Relaxed surfaces of TlNiO3 (Pnma)

Miller indices refer to the conventional cell with roughly a = 5.4 Å, b = 7.6 Å, c = 5.3 Å. A slab's termination, or an adsorbate's site, needn't be the most stable one. Unless it was free, the lattice is the bulk crystal's, which may come from another functional.

A (121) slab (16 Ni, 48 O and 16 Tl atoms, net moment 16 μB), relaxed in r2SCAN:
80
Lattice="7.4853 0 0 -0.1613 10.6457 0 0 0 24.7186" pbc="T T F"
O 3.622 1.667 7.401
O 3.746 6.91 7.436
O 7.092 9.09 7.382
O 7.286 3.62 7.495
O 1.882 5.066 7.873
Tl 1.859 2.775 8.088
O 1.832 10.196 8.119
Tl 5.473 2.725 8.224
Tl 5.629 7.837 8.304
Tl 1.996 8.011 8.264
Ni 3.795 0.126 8.425
Ni 0.081 5.209 8.411
Ni -0.064 10.533 8.392
O 5.727 0.483 8.485
Ni 3.646 5.418 8.494
O 5.611 5.458 8.696
O 0.291 6.943 9.114
O 3.59 3.719 9.303
O 3.945 9.111 9.251
O 0.628 1.476 9.389
O 3.141 6.579 9.969
O 0.284 4.362 10.121
O 7.233 9.657 10.095
O 3.587 1.055 10.167
O 5.702 2.614 10.512
Tl 5.646 0.222 10.846
O 5.617 7.536 10.756
Tl 1.753 0.167 10.97
Ni 0.079 2.73 11.043
Ni 3.851 2.757 11.006
Tl 5.872 5.342 11.043
Ni 0.002 8.036 10.974
Ni 3.758 8.068 10.973
O 1.884 8.576 11.148
Tl 2 5.259 11.262
O 1.975 2.852 11.509
O 4.082 4.433 11.894
O 7.324 1.104 12.049
O 0.265 6.483 12.024
O 4.301 9.543 12.091
O 7.007 3.982 12.627
O 4.146 1.775 12.67
O 3.559 7.042 12.695
O 7.227 9.091 12.824
O 2.01 0.027 13.21
Tl 1.824 8.265 13.457
O 1.939 4.948 13.57
Ni 0.134 0.122 13.713
Ni 3.906 0.148 13.675
Tl 2.232 2.711 13.749
Ni 0.065 5.457 13.746
Ni 3.822 5.489 13.744
Tl 5.436 8.183 13.675
Tl 5.824 2.657 13.872
O 5.692 5.988 13.962
O 5.768 0.265 14.206
O 0.398 1.823 14.552
O 4.076 3.867 14.623
O 3.54 9.163 14.598
O 0.682 6.945 14.75
O 3.356 1.402 15.329
O 0.234 9.806 15.415
O 7.364 4.413 15.468
O 3.532 6.581 15.605
O 5.698 8.066 16.022
O 5.743 2.396 16.233
Ni 0.177 8.106 16.224
Ni 0.189 2.753 16.293
Ni 3.887 2.991 16.327
Ni 3.743 8.315 16.308
Tl 5.68 5.688 16.414
Tl 5.997 0.153 16.495
Tl 1.828 5.514 16.455
Tl 2.125 0.104 16.631
O 1.992 3.329 16.599
O 1.941 8.458 16.846
O 4.022 9.904 17.224
O 0.363 1.212 17.317
O 4.217 4.434 17.336
O 0.077 6.614 17.283

A (001) slab (8 Ni, 24 O and 8 Tl atoms, net moment 8 μB), relaxed in r2SCAN:
40
Lattice="5.3496 0 0 0 7.5714 0 0 0 24.4006" pbc="T T F"
O 3.697 3.957 7.372
O 3.697 7.4 7.372
O 5.155 1.893 7.815
Tl 2.884 1.893 8.103
Tl 2.591 5.679 8.154
Ni 5.257 0.062 8.342
Ni 5.257 3.724 8.342
O 0.328 5.679 8.518
O 1.563 0.398 9.207
O 1.563 3.388 9.207
O 4.291 0.339 9.996
O 4.291 3.446 9.996
O 2.928 5.679 10.381
Tl 0.271 1.893 10.844
Ni 2.666 3.793 10.883
Tl 5.13 5.679 10.881
Ni 2.666 7.564 10.883
O 2.435 1.893 11.37
O 1.084 4.189 11.873
O 1.084 7.168 11.873
O 3.759 4.189 12.527
O 3.759 7.168 12.527
O 5.109 1.893 13.03
Ni 5.341 3.793 13.518
Tl 2.455 5.679 13.52
Ni 5.341 7.564 13.518
Tl 2.946 1.893 13.557
O 0.254 5.679 14.02
O 1.616 0.339 14.404
O 1.616 3.446 14.404
O 4.238 0.398 15.193
O 4.238 3.388 15.193
O 3.003 5.679 15.883
Ni 2.582 0.062 16.059
Ni 2.582 3.724 16.059
Tl 5.266 5.679 16.246
Tl 0.21 1.893 16.297
O 2.481 1.893 16.586
O 1.023 3.957 17.029
O 1.023 7.4 17.029

A (021) slab (16 Ni, 48 O and 16 Tl atoms, net moment 19.9 μB), relaxed in r2SCAN:
80
Lattice="5.3496 0 0 0 12.9217 0 0 0 27.5777" pbc="T T F"
O 0.013 2.598 7.18
O 1.139 11.939 7.892
Tl 5.157 0.744 8.119
O 3.998 11.808 8.053
Ni 0.092 3.871 8.38
Tl 0.219 7.6 8.534
O 4.876 5.613 8.566
O 1.4 9.48 8.63
Ni 5.336 10.706 8.564
O 2.426 7.181 8.842
O 4.165 9.237 8.851
O 1.574 3.669 9.472
O 4.14 3.403 9.728
Tl 2.497 11.992 9.658
Tl 2.982 5.411 9.923
Ni 2.633 8.714 9.877
Ni 2.7 2.245 10.033
O 1.254 1.075 10.067
O 3.854 0.801 10.22
O 0.265 11.509 10.347
O 1.145 8.159 10.946
O 2.879 10.261 10.97
O 3.809 7.786 11.115
Ni 0.026 0.169 11.378
Tl 0.241 3.462 11.479
Ni 0.014 6.667 11.605
Tl 5.065 9.809 11.578
O 1.532 5.48 11.737
O 2.447 2.948 11.908
O 4.222 5.17 11.919
O 1.537 12.487 12.502
O 5.127 1.663 12.576
O 4.196 12.108 12.655
Tl 2.437 7.844 12.917
Ni 2.68 4.516 12.985
Ni 2.658 10.997 12.983
Tl 2.931 1.184 13.141
O 1.135 9.846 13.324
O 0.245 7.35 13.464
O 3.785 9.495 13.534
O 1.11 3.911 14.044
O 2.92 6.056 14.114
O 3.81 3.561 14.254
Tl 0.256 12.222 14.437
Ni 5.333 2.409 14.595
Ni 0.006 8.89 14.592
Tl 5.112 5.562 14.66
O 1.521 1.298 14.922
O 2.452 11.744 15.002
O 4.211 0.92 15.076
O 1.547 8.237 15.659
O 5.122 10.458 15.67
O 4.207 7.926 15.84
Tl 2.39 3.597 16
Ni 2.689 6.739 15.973
Tl 2.916 9.944 16.099
Ni 2.701 0.316 16.2
O 1.134 5.62 16.462
O 0.205 3.146 16.608
O 3.82 5.247 16.632
O 2.94 1.897 17.23
O 1.179 12.605 17.358
Ni 0.025 11.162 17.545
O 3.929 12.331 17.511
Ni 5.308 4.692 17.701
Tl 0.307 7.995 17.655
O 1.465 10.003 17.85
Tl 5.172 1.414 17.92
O 4.249 9.737 18.106
O 1.491 4.169 18.727
O 5.101 6.225 18.736
O 4.074 3.926 18.948
Ni 2.662 2.7 19.014
Tl 2.894 5.806 19.043
O 2.202 7.794 19.012
Ni 2.767 9.535 19.198
O 1.324 1.598 19.525
Tl 2.483 12.663 19.459
O 3.814 1.468 19.685
O 2.688 10.808 20.398

A (100) slab (8 Ni, 24 O and 8 Tl atoms, net moment 8 μB), relaxed in r2SCAN:
40
Lattice="5.2356 0 0 0 7.5714 0 0 0 24.6487" pbc="T T F"
O 1.008 3.936 7.393
O 1.008 7.421 7.393
Tl 0.114 1.893 8.141
O 3.044 5.679 8.052
Tl 5.232 5.679 8.327
Ni 2.539 3.851 8.398
Ni 2.539 7.506 8.398
O 2.292 1.893 8.493
O 4.189 0.329 9.3
O 4.189 3.457 9.3
O 1.588 4.146 10.038
O 1.588 7.211 10.038
Tl 2.688 1.893 10.727
O 4.728 5.679 10.719
Ni 5.224 3.814 10.963
Ni 5.224 7.543 10.963
O 0.488 1.893 11.134
Tl 2.576 5.679 11.297
O 3.664 0.384 12.023
O 3.664 3.402 12.023
O 1.046 4.169 12.625
O 1.046 7.188 12.625
Tl 5.194 1.893 13.352
O 3.106 5.679 13.515
Ni 2.606 0.028 13.686
Ni 2.606 3.758 13.686
O 2.11 1.893 13.93
Tl 0.07 5.679 13.921
O 4.206 0.36 14.61
O 4.206 3.426 14.61
O 1.571 4.115 15.349
O 1.571 7.242 15.349
O 4.91 5.679 16.156
Ni 5.157 0.065 16.25
Tl 2.615 1.893 16.322
Ni 5.157 3.72 16.25
Tl 2.732 5.679 16.508
O 0.426 1.893 16.597
O 3.626 0.15 17.256
O 3.626 3.635 17.256
